Relaxed structures from a DFT study of B substituting for Si at the coincidence interface of C54 TiSi2(001) with Ta-terminated WC-type TaN(0001)

They can include metastable forms and reference structures, such as a clean host or a free molecule. Learned potentials proposed many of the starting structures, and made any amorphous part.

A periodic cell (BN57Si83Ta76Ti42), relaxed in r2SCAN with the first 59 atoms held:
259
Lattice="11.873 4.1324 0 2.3153 12.3972 0 0.4343 0.3208 24.1686" pbc="T T T"
Si 9.677 5.184 0.043
Si 1.862 6.778 0.019
Si 11.534 9.243 0.044
Si 6.886 9.517 0.03
Si 9.254 13.651 0
Si 4.654 2.365 0.056
Si 4.646 5.151 0.074
Si 6.914 6.719 0.055
Si 11.966 6.687 0.053
Ti 7.105 4.066 0.214
Ti 4.449 7.797 0.209
Si 2.211 9.549 0.192
Ti 6.93 12.13 0.25
Si 11.642 14.684 0.176
Ti 2.358 3.856 0.275
Ti 9.185 8.05 0.252
Ti 11.47 12.011 0.262
Ti 2.332 12.211 0.251
Si 2.337 1.17 0.476
Si 9.191 10.695 0.472
N 4.454 2.196 20.539
N 1.575 2.393 20.547
N 8.96 4.377 20.502
N 6.085 4.59 20.497
N 3.201 4.788 20.518
N 10.556 6.762 20.51
N 7.686 6.989 20.485
N 4.837 7.207 20.481
N 1.982 7.398 20.511
N 12.201 9.172 20.499
N 9.325 9.377 20.541
N 6.466 9.595 20.469
N 3.54 9.807 20.475
N 8.063 11.978 20.526
N 5.159 12.203 20.525
N 12.563 14.166 20.527
N 9.671 14.342 20.477
N 14.159 16.542 20.509
N 10.945 11.767 20.552
Ta 7.452 3.585 21.884
Ta 4.952 8.907 21.865
Ta 6.556 11.261 21.943
Ta 8.157 13.649 21.947
Ta 4.6 3.892 22.011
Ta 1.677 4.059 21.974
Ta 11.893 5.793 21.985
Ta 8.993 6.063 21.969
Ta 6.201 6.26 21.992
Ta 3.402 6.442 21.974
Ta 10.73 8.451 21.969
Ta 7.803 8.623 21.984
Ta 2.095 9.028 22.011
Ta 12.369 10.837 21.98
Ta 3.634 11.432 21.972
Ta 11.091 13.462 21.982
Ta 12.641 15.888 22.016
Ta 2.965 1.464 22.104
Ta 9.436 11.041 22.095
Si 5.025 10.939 24.163
Ti 3.36 5.883 2.214
Ti 8.18 5.891 2.207
Si 8.245 3.145 2.302
Si 0.973 4.518 2.299
Si 5.746 4.477 2.287
Si 10.537 4.471 2.308
Si 5.793 7.282 2.278
Si 10.565 7.264 2.259
Si 3.288 8.622 2.291
Ti 5.721 10.012 2.286
Si 12.854 11.435 2.319
Ti 8.128 14.158 2.307
Ti 1.022 1.786 2.398
Si 3.486 3.111 2.377
Si 8.055 8.66 2.366
Ti 10.507 9.992 2.389
Si 3.423 11.418 2.366
Si 8.092 11.434 2.423
Si 5.752 12.748 2.427
Si 10.432 12.759 2.409
Ti 12.863 14.154 2.367
Si 3.389 4.496 4.446
Si 8.149 4.496 4.428
Ti 5.799 5.861 4.434
Ti 10.565 5.874 4.433
Si 3.451 7.242 4.415
Si 8.216 7.244 4.425
Si 5.744 8.584 4.424
Ti 3.396 9.982 4.438
Ti 3.447 1.749 4.525
Si 5.87 3.148 4.471
Si 1.093 3.17 4.506
Si 10.509 8.575 4.479
Ti 8.14 9.996 4.493
Ti 12.906 10.007 4.467
Si 5.802 11.362 4.485
Si 10.541 11.393 4.495
Si 3.357 12.742 4.479
Si 8.105 12.777 4.505
Si 12.86 12.751 4.477
Ti 10.516 14.167 4.488
Si 12.911 15.538 4.464
Si 4.616 9.246 6.525
Si 2.184 10.647 6.54
Si 2.192 2.407 6.64
Ti 4.609 3.768 6.61
Ti 9.376 3.754 6.595
Si 2.255 5.123 6.615
Si 7.031 5.15 6.601
Si 11.781 5.205 6.576
Si 4.547 6.483 6.572
Si 9.312 6.466 6.574
Ti 2.207 7.861 6.564
Ti 6.972 7.887 6.572
Ti 11.711 7.918 6.643
Si 9.369 9.26 6.576
Si 11.67 10.648 6.611
Si 6.946 10.66 6.612
Ti 4.589 12.042 6.583
Ti 9.333 12.062 6.609
Si 7.002 13.443 6.648
Si 11.73 13.408 6.611
Si 9.268 14.787 6.636
Si 2.246 9.287 8.603
Si 4.656 10.554 8.61
Si 9.301 10.627 8.608
Ti 14.121 16.169 8.643
Si 2.375 1.007 8.705
Si 4.639 5.184 8.743
Si 2.158 6.458 8.7
Si 6.902 6.501 8.731
Ti 9.346 7.826 8.705
Ti 4.582 7.878 8.71
Si 7.025 9.261 8.707
Si 4.639 2.367 8.791
Ti 2.189 3.745 8.842
Ti 7.053 3.771 8.819
Si 9.478 5.095 8.752
Si 11.687 6.509 8.781
Si 11.669 9.326 8.814
Ti 7.004 12.025 8.801
Ti 11.769 11.988 8.782
Si 9.466 13.41 8.791
Si 11.765 14.728 8.751
Si 3.55 11.281 10.544
Si 7.734 8.069 10.702
Ti 1.219 1.664 10.797
Ti 3.19 5.481 10.823
Ti 8.114 5.479 10.823
Ti 9.939 9.72 10.8
Ti 13.156 14.177 10.825
Ti 5.785 9.903 10.852
Ti 8.429 14.486 10.853
Si 3.544 2.912 11.004
Si 10.849 4.474 10.952
Si 5.675 4.731 11.02
Si 2.125 7.725 10.994
Si 12.357 8.635 11.045
Si 10.593 12.366 11.008
Si 10.271 7.042 11.058
Si 5.633 12.499 11.093
Si 10.919 15.272 11.062
Si 4.785 7.505 11.208
Si 8.056 11.794 11.168
B 3.512 9.559 11.626
Ta 12.339 10.873 13.145
Ta 4.557 3.871 13.249
Ta 1.746 4.087 13.242
Ta 11.905 5.848 13.245
Ta 6.156 6.283 13.202
Ta 7.81 8.717 13.198
Ta 3.652 11.501 13.162
Ta 11.015 13.54 13.231
Ta 12.56 15.858 13.248
Ta 2.951 1.51 13.259
Ta 7.363 3.705 13.259
Ta 9.064 6.117 13.293
Ta 3.294 6.532 13.328
Ta 10.708 8.489 13.252
Ta 2.019 9.122 13.35
Ta 9.462 11.094 13.276
Ta 6.536 11.283 13.334
Ta 8.132 13.612 13.345
Ta 4.925 8.92 13.365
N 4.452 2.217 14.75
N 1.565 2.425 14.718
N 8.922 4.412 14.724
N 6.052 4.63 14.724
N 3.195 4.839 14.736
N 10.564 6.812 14.737
N 7.679 7.02 14.706
N 12.219 9.193 14.693
N 9.321 9.413 14.713
N 10.94 11.806 14.705
N 5.139 12.228 14.726
N 12.526 14.197 14.746
N 9.636 14.41 14.735
N 14.134 16.577 14.689
N 4.813 7.221 14.764
N 1.915 7.438 14.754
N 6.439 9.618 14.759
N 3.535 9.855 14.761
N 8.048 11.985 14.78
Ta 2.952 1.49 16.177
Ta 7.45 3.669 16.163
Ta 4.569 3.882 16.174
Ta 1.694 4.099 16.162
Ta 11.947 5.844 16.16
Ta 9.068 6.067 16.165
Ta 6.19 6.282 16.159
Ta 3.309 6.491 16.186
Ta 10.696 8.458 16.162
Ta 7.816 8.672 16.16
Ta 4.928 8.889 16.191
Ta 2.041 9.108 16.192
Ta 12.306 10.845 16.151
Ta 9.434 11.06 16.179
Ta 6.543 11.279 16.189
Ta 3.651 11.504 16.159
Ta 11.037 13.455 16.168
Ta 8.154 13.669 16.191
Ta 12.643 15.854 16.163
N 4.453 2.208 17.633
N 1.577 2.425 17.626
N 8.956 4.387 17.613
N 6.074 4.602 17.614
N 3.194 4.813 17.625
N 10.574 6.782 17.616
N 7.694 6.999 17.613
N 4.817 7.209 17.62
N 1.93 7.427 17.626
N 12.194 9.173 17.616
N 9.318 9.391 17.621
N 6.439 9.608 17.622
N 3.543 9.832 17.621
N 10.932 11.778 17.623
N 8.052 11.993 17.633
N 5.155 12.221 17.627
N 12.537 14.176 17.625
N 9.66 14.386 17.621
N 14.149 16.568 17.615
Ta 2.958 1.477 19.099
Ta 7.461 3.649 19.056
Ta 4.578 3.864 19.079
Ta 1.698 4.083 19.078
Ta 11.951 5.829 19.076
Ta 9.077 6.047 19.065
Ta 6.197 6.261 19.06
Ta 3.322 6.472 19.073
Ta 10.696 8.442 19.073
Ta 7.823 8.662 19.064
Ta 4.937 8.876 19.054
Ta 2.053 9.091 19.077
Ta 12.316 10.829 19.075
Ta 9.441 11.047 19.097
Ta 6.552 11.27 19.073
Ta 3.663 11.488 19.068
Ta 11.049 13.433 19.075
Ta 8.163 13.652 19.077
Ta 12.656 15.832 19.074

A periodic cell (BN57Si83Ta76Ti42), relaxed in r2SCAN with the first 59 atoms held:
259
Lattice="11.873 4.1324 0 2.3153 12.3972 0 0.4343 0.3208 24.1686" pbc="T T T"
Si 9.677 5.184 0.043
Si 1.862 6.778 0.019
Si 11.534 9.243 0.044
Si 6.886 9.517 0.03
Si 9.254 13.651 0
Si 4.654 2.365 0.056
Si 4.646 5.151 0.074
Si 6.914 6.719 0.055
Si 11.966 6.687 0.053
Ti 7.105 4.066 0.214
Ti 4.449 7.797 0.209
Si 2.211 9.549 0.192
Ti 6.93 12.13 0.25
Si 11.642 14.684 0.176
Ti 2.358 3.856 0.275
Ti 9.185 8.05 0.252
Ti 11.47 12.011 0.262
Ti 2.332 12.211 0.251
Si 2.337 1.17 0.476
Si 9.191 10.695 0.472
N 4.454 2.196 20.539
N 1.575 2.393 20.547
N 8.96 4.377 20.502
N 6.085 4.59 20.497
N 3.201 4.788 20.518
N 10.556 6.762 20.51
N 7.686 6.989 20.485
N 4.837 7.207 20.481
N 1.982 7.398 20.511
N 12.201 9.172 20.499
N 9.325 9.377 20.541
N 6.466 9.595 20.469
N 3.54 9.807 20.475
N 8.063 11.978 20.526
N 5.159 12.203 20.525
N 12.563 14.166 20.527
N 9.671 14.342 20.477
N 14.159 16.542 20.509
N 10.945 11.767 20.552
Ta 7.452 3.585 21.884
Ta 4.952 8.907 21.865
Ta 6.556 11.261 21.943
Ta 8.157 13.649 21.947
Ta 4.6 3.892 22.011
Ta 1.677 4.059 21.974
Ta 11.893 5.793 21.985
Ta 8.993 6.063 21.969
Ta 6.201 6.26 21.992
Ta 3.402 6.442 21.974
Ta 10.73 8.451 21.969
Ta 7.803 8.623 21.984
Ta 2.095 9.028 22.011
Ta 12.369 10.837 21.98
Ta 3.634 11.432 21.972
Ta 11.091 13.462 21.982
Ta 12.641 15.888 22.016
Ta 2.965 1.464 22.104
Ta 9.436 11.041 22.095
Si 5.025 10.939 24.163
Ti 3.358 5.926 2.221
Ti 8.179 5.934 2.213
Si 8.248 3.19 2.306
Si 5.747 4.527 2.291
Si 10.539 4.515 2.314
Si 0.972 4.557 2.296
Si 5.794 7.336 2.292
Si 10.563 7.308 2.275
Si 3.291 8.666 2.3
Ti 5.72 10.058 2.291
Si 12.855 11.481 2.324
Ti 8.129 14.204 2.314
Ti 1.025 1.826 2.402
Si 3.483 3.161 2.39
Si 8.051 8.703 2.365
Ti 10.509 10.034 2.396
Si 3.419 11.462 2.39
Si 8.098 11.477 2.426
Si 5.758 12.792 2.432
Si 10.43 12.801 2.405
Ti 12.864 14.198 2.373
Si 8.115 4.556 4.437
Ti 5.763 5.926 4.449
Ti 10.537 5.929 4.449
Si 3.417 7.298 4.431
Si 8.182 7.302 4.43
Si 5.682 8.653 4.444
Si 1.012 0.406 4.5
Ti 3.415 1.81 4.531
Si 1.063 3.226 4.511
Si 5.828 3.212 4.481
Si 3.355 4.557 4.464
Si 10.471 8.634 4.497
Ti 3.359 10.039 4.471
Ti 8.103 10.052 4.504
Ti 12.875 10.058 4.466
Si 5.756 11.423 4.493
Si 10.506 11.45 4.499
Si 8.073 12.838 4.515
Si 12.83 12.808 4.481
Ti 10.479 14.228 4.486
Si 12.879 15.591 4.485
Si 6.931 2.498 6.643
Ti 4.58 3.862 6.634
Ti 9.343 3.86 6.615
Si 2.229 5.232 6.635
Si 6.993 5.243 6.61
Si 11.752 5.283 6.607
Si 4.514 6.588 6.602
Si 9.278 6.556 6.584
Ti 2.177 7.956 6.582
Ti 6.928 7.987 6.559
Si 4.581 9.378 6.601
Si 9.336 9.379 6.603
Si 2.15 10.748 6.582
Si 11.653 10.722 6.596
Si 6.895 10.767 6.609
Ti 4.551 12.125 6.611
Ti 9.303 12.154 6.618
Si 11.694 13.515 6.588
Si 2.16 2.494 6.651
Ti 11.683 7.984 6.651
Si 6.966 13.533 6.652
Si 2.221 9.369 8.628
Si 2.356 1.121 8.706
Si 6.859 6.634 8.68
Ti 9.318 7.952 8.694
Si 6.883 9.409 8.666
Si 9.234 10.733 8.689
Ti 11.679 12.123 8.695
Ti 14.099 16.274 8.732
Si 4.629 2.461 8.818
Si 9.392 5.229 8.781
Si 4.604 5.278 8.775
Si 2.094 6.597 8.767
Si 11.66 6.6 8.832
Ti 4.521 7.996 8.78
Si 11.665 9.416 8.774
Si 4.441 10.774 8.792
Ti 6.939 12.127 8.797
Si 9.409 13.537 8.763
Si 11.705 14.843 8.775
Ti 2.196 3.864 8.859
Ti 7.021 3.884 8.854
Si 7.992 8.619 10.602
B 3.574 11.636 10.555
Ti 1.237 1.826 10.81
Ti 7.961 6.002 10.81
Ti 10.25 9.925 10.828
Ti 5.706 10.044 10.848
Ti 13.15 14.295 10.801
Ti 3.206 5.656 10.858
Si 12.87 11.628 10.892
Si 10.449 12.586 10.905
Ti 8.404 14.479 10.88
Si 3.546 3.02 11.004
Si 8.653 3.261 11.024
Si 5.695 4.683 11.018
Si 5.491 12.54 11.033
Si 10.352 7.1 11.051
Si 5.704 7.454 11.053
Si 3.408 8.431 11.106
Si 12.497 8.804 11.075
Si 8.031 11.722 11.117
Si 11.328 4.337 11.172
Ta 3.644 11.496 13.006
Ta 7.816 8.65 13.145
Ta 2.987 1.507 13.242
Ta 12.347 10.758 13.231
Ta 11.025 13.483 13.212
Ta 7.397 3.666 13.251
Ta 4.591 3.862 13.256
Ta 1.786 4.059 13.276
Ta 11.943 5.829 13.277
Ta 9.114 6.057 13.267
Ta 6.197 6.229 13.261
Ta 10.746 8.449 13.27
Ta 4.94 8.868 13.298
Ta 2.016 9.027 13.259
Ta 9.463 11.061 13.266
Ta 6.53 11.26 13.292
Ta 12.598 15.779 13.273
Ta 3.349 6.507 13.358
Ta 8.155 13.592 13.354
N 1.591 2.4 14.733
N 8.944 4.369 14.728
N 6.078 4.588 14.746
N 10.582 6.782 14.75
N 7.712 6.985 14.695
N 12.239 9.133 14.739
N 9.326 9.375 14.695
N 6.447 9.589 14.712
N 3.542 9.819 14.686
N 10.947 11.768 14.712
N 5.148 12.206 14.683
N 12.549 14.144 14.726
N 9.662 14.376 14.73
N 14.154 16.535 14.675
N 4.472 2.196 14.75
N 3.224 4.811 14.762
N 4.85 7.2 14.762
N 1.931 7.406 14.754
N 8.054 11.954 14.762
Ta 7.827 8.649 16.143
Ta 3.664 11.475 16.118
Ta 2.966 1.463 16.169
Ta 7.469 3.641 16.165
Ta 4.587 3.856 16.184
Ta 1.712 4.07 16.181
Ta 11.961 5.814 16.164
Ta 9.084 6.039 16.161
Ta 6.211 6.26 16.169
Ta 3.328 6.471 16.188
Ta 10.705 8.429 16.17
Ta 4.941 8.871 16.158
Ta 2.058 9.084 16.161
Ta 12.318 10.82 16.17
Ta 9.439 11.033 16.172
Ta 6.55 11.255 16.163
Ta 11.05 13.425 16.162
Ta 8.167 13.643 16.186
Ta 12.66 15.823 16.159
N 4.463 2.188 17.633
N 1.588 2.403 17.631
N 8.968 4.368 17.612
N 6.087 4.584 17.619
N 3.207 4.798 17.632
N 10.583 6.762 17.619
N 7.707 6.985 17.611
N 4.828 7.199 17.615
N 1.943 7.415 17.624
N 12.202 9.153 17.625
N 9.322 9.374 17.619
N 6.444 9.592 17.605
N 3.553 9.815 17.599
N 10.937 11.761 17.623
N 8.056 11.975 17.625
N 5.163 12.201 17.611
N 12.55 14.155 17.616
N 9.671 14.367 17.62
N 14.162 16.545 17.607
Ta 4.942 8.869 19.044
Ta 2.964 1.465 19.096
Ta 7.468 3.639 19.056
Ta 4.584 3.854 19.082
Ta 1.704 4.073 19.083
Ta 11.956 5.817 19.076
Ta 9.082 6.037 19.065
Ta 6.203 6.253 19.06
Ta 3.328 6.465 19.074
Ta 10.699 8.432 19.075
Ta 7.826 8.655 19.058
Ta 2.059 9.083 19.069
Ta 12.321 10.821 19.078
Ta 9.443 11.038 19.094
Ta 6.555 11.26 19.064
Ta 3.669 11.477 19.056
Ta 11.055 13.424 19.073
Ta 8.168 13.642 19.075
Ta 12.663 15.821 19.07

A periodic cell (BN57Si83Ta76Ti42), relaxed in r2SCAN with the first 59 atoms held:
259
Lattice="11.873 4.1324 0 2.3153 12.3972 0 0.4343 0.3208 24.1686" pbc="T T T"
Si 9.677 5.184 0.043
Si 1.862 6.778 0.019
Si 11.534 9.243 0.044
Si 6.886 9.517 0.03
Si 9.254 13.651 0
Si 4.654 2.365 0.056
Si 4.646 5.151 0.074
Si 6.914 6.719 0.055
Si 11.966 6.687 0.053
Ti 7.105 4.066 0.214
Ti 4.449 7.797 0.209
Si 2.211 9.549 0.192
Ti 6.93 12.13 0.25
Si 11.642 14.684 0.176
Ti 2.358 3.856 0.275
Ti 9.185 8.05 0.252
Ti 11.47 12.011 0.262
Ti 2.332 12.211 0.251
Si 2.337 1.17 0.476
Si 9.191 10.695 0.472
N 4.454 2.196 20.539
N 1.575 2.393 20.547
N 8.96 4.377 20.502
N 6.085 4.59 20.497
N 3.201 4.788 20.518
N 10.556 6.762 20.51
N 7.686 6.989 20.485
N 4.837 7.207 20.481
N 1.982 7.398 20.511
N 12.201 9.172 20.499
N 9.325 9.377 20.541
N 6.466 9.595 20.469
N 3.54 9.807 20.475
N 8.063 11.978 20.526
N 5.159 12.203 20.525
N 12.563 14.166 20.527
N 9.671 14.342 20.477
N 14.159 16.542 20.509
N 10.945 11.767 20.552
Ta 7.452 3.585 21.884
Ta 4.952 8.907 21.865
Ta 6.556 11.261 21.943
Ta 8.157 13.649 21.947
Ta 4.6 3.892 22.011
Ta 1.677 4.059 21.974
Ta 11.893 5.793 21.985
Ta 8.993 6.063 21.969
Ta 6.201 6.26 21.992
Ta 3.402 6.442 21.974
Ta 10.73 8.451 21.969
Ta 7.803 8.623 21.984
Ta 2.095 9.028 22.011
Ta 12.369 10.837 21.98
Ta 3.634 11.432 21.972
Ta 11.091 13.462 21.982
Ta 12.641 15.888 22.016
Ta 2.965 1.464 22.104
Ta 9.436 11.041 22.095
Si 5.025 10.939 24.163
Ti 3.362 5.923 2.224
Ti 8.182 5.929 2.216
Si 8.252 3.186 2.307
Si 5.749 4.522 2.293
Si 10.541 4.507 2.317
Si 0.975 4.553 2.297
Si 5.795 7.327 2.292
Si 10.566 7.301 2.271
Si 3.294 8.661 2.303
Ti 5.724 10.052 2.29
Si 12.858 11.476 2.325
Ti 8.132 14.2 2.313
Ti 1.027 1.823 2.401
Si 3.487 3.156 2.389
Si 8.053 8.697 2.368
Ti 10.511 10.029 2.394
Si 3.424 11.454 2.383
Si 8.1 11.473 2.424
Si 5.758 12.787 2.433
Si 10.435 12.797 2.409
Ti 12.867 14.192 2.375
Si 8.123 4.548 4.443
Ti 10.541 5.925 4.447
Si 3.427 7.294 4.439
Si 8.19 7.295 4.439
Si 5.711 8.641 4.44
Si 1.023 0.397 4.489
Ti 3.423 1.802 4.535
Si 1.07 3.218 4.511
Si 5.841 3.205 4.483
Si 3.363 4.55 4.463
Ti 5.771 5.915 4.453
Si 10.482 8.626 4.49
Ti 3.375 10.034 4.47
Ti 8.119 10.046 4.501
Ti 12.884 10.052 4.469
Si 5.783 11.412 4.496
Si 10.523 11.441 4.497
Si 8.08 12.83 4.509
Si 12.845 12.798 4.487
Ti 10.488 14.221 4.489
Si 12.891 15.584 4.487
Ti 4.586 3.852 6.631
Ti 9.359 3.864 6.62
Si 2.239 5.221 6.635
Si 7.008 5.234 6.621
Si 11.766 5.278 6.586
Si 4.526 6.568 6.606
Si 9.294 6.559 6.597
Ti 2.194 7.953 6.6
Ti 6.95 7.987 6.579
Ti 11.694 7.992 6.647
Si 4.604 9.338 6.579
Si 9.349 9.344 6.595
Si 2.172 10.728 6.584
Si 6.922 10.733 6.622
Si 11.671 10.724 6.603
Ti 4.576 12.126 6.594
Ti 9.322 12.152 6.603
Si 11.713 13.515 6.59
Si 2.172 2.491 6.656
Si 6.943 2.487 6.652
Si 6.985 13.525 6.652
Si 9.308 10.738 8.619
Si 2.334 1.087 8.723
Si 6.83 6.611 8.695
Ti 9.271 7.928 8.744
Si 2.267 9.377 8.675
Si 4.638 10.681 8.663
Ti 11.719 12.133 8.704
Ti 14.063 16.271 8.684
Si 4.602 2.46 8.804
Si 9.399 5.211 8.814
Si 4.606 5.257 8.787
Si 2.081 6.565 8.755
Si 11.676 6.595 8.782
Ti 4.548 7.971 8.768
Si 7.058 9.342 8.76
Si 11.62 9.406 8.804
Ti 6.99 12.115 8.8
Si 9.426 13.505 8.79
Si 11.699 14.841 8.76
Ti 2.169 3.854 8.872
Ti 7.012 3.866 8.86
B 7.816 8.526 10.549
Si 3.52 11.487 10.591
Ti 1.188 1.802 10.809
Ti 8.054 6.121 10.803
Ti 9.868 9.705 10.825
Ti 5.866 10.091 10.838
Ti 13.073 14.286 10.813
Ti 3.2 5.668 10.864
Si 13.052 11.665 10.912
Ti 8.336 14.469 10.866
Si 3.501 3.046 11.005
Si 8.558 3.143 11.039
Si 10.875 4.55 11.043
Si 5.745 4.724 11.01
Si 5.973 7.59 11.009
Si 10.546 12.439 10.954
Si 5.728 12.69 11.043
Si 10.501 7.03 11.067
Si 3.5 8.438 11.096
Si 12.409 8.942 11.09
Si 8.048 11.8 11.165
Ta 7.813 8.647 13.02
Ta 3.664 11.485 13.133
Ta 4.584 3.883 13.241
Ta 6.187 6.243 13.239
Ta 12.319 10.786 13.215
Ta 11.022 13.497 13.223
Ta 2.973 1.519 13.255
Ta 7.383 3.672 13.262
Ta 1.768 4.063 13.256
Ta 11.937 5.806 13.278
Ta 9.117 6.036 13.278
Ta 10.728 8.437 13.264
Ta 4.947 8.866 13.283
Ta 2.031 9.05 13.261
Ta 9.458 11.066 13.268
Ta 6.534 11.271 13.316
Ta 12.6 15.787 13.266
Ta 3.327 6.521 13.364
Ta 8.142 13.601 13.356
N 4.463 2.205 14.75
N 1.58 2.406 14.733
N 8.941 4.364 14.732
N 6.067 4.597 14.741
N 3.208 4.817 14.75
N 10.581 6.78 14.747
N 7.711 6.987 14.673
N 12.23 9.145 14.722
N 9.318 9.376 14.676
N 6.453 9.589 14.699
N 3.547 9.819 14.705
N 10.942 11.775 14.715
N 5.151 12.212 14.713
N 12.545 14.149 14.729
N 9.653 14.383 14.735
N 14.148 16.536 14.7
N 4.845 7.206 14.752
N 1.917 7.418 14.75
N 8.056 11.961 14.769
Ta 7.825 8.649 16.12
Ta 3.663 11.478 16.143
Ta 2.963 1.47 16.177
Ta 7.463 3.645 16.166
Ta 4.58 3.864 16.178
Ta 1.704 4.077 16.174
Ta 11.957 5.819 16.17
Ta 9.079 6.043 16.159
Ta 6.208 6.264 16.158
Ta 3.321 6.476 16.184
Ta 10.7 8.433 16.162
Ta 4.942 8.872 16.155
Ta 2.053 9.086 16.166
Ta 12.313 10.825 16.165
Ta 9.436 11.035 16.17
Ta 6.551 11.256 16.17
Ta 11.045 13.429 16.165
Ta 8.163 13.648 16.19
Ta 12.655 15.825 16.164
N 4.46 2.193 17.634
N 1.585 2.409 17.631
N 8.964 4.371 17.613
N 6.082 4.589 17.616
N 3.202 4.802 17.628
N 10.579 6.765 17.619
N 7.704 6.988 17.604
N 4.826 7.201 17.611
N 1.939 7.416 17.623
N 12.199 9.156 17.621
N 9.319 9.375 17.612
N 6.445 9.591 17.601
N 3.553 9.815 17.604
N 10.934 11.762 17.623
N 8.056 11.977 17.628
N 5.163 12.204 17.62
N 12.547 14.156 17.619
N 9.667 14.37 17.622
N 14.158 16.548 17.614
Ta 4.942 8.869 19.043
Ta 2.963 1.467 19.098
Ta 7.466 3.641 19.056
Ta 4.582 3.857 19.08
Ta 1.702 4.076 19.081
Ta 11.954 5.819 19.077
Ta 9.08 6.039 19.063
Ta 6.202 6.255 19.057
Ta 3.326 6.467 19.072
Ta 10.697 8.434 19.072
Ta 7.825 8.655 19.053
Ta 2.058 9.083 19.07
Ta 12.32 10.822 19.076
Ta 9.442 11.038 19.093
Ta 6.555 11.26 19.065
Ta 3.668 11.478 19.062
Ta 11.053 13.425 19.074
Ta 8.166 13.643 19.076
Ta 12.661 15.822 19.072
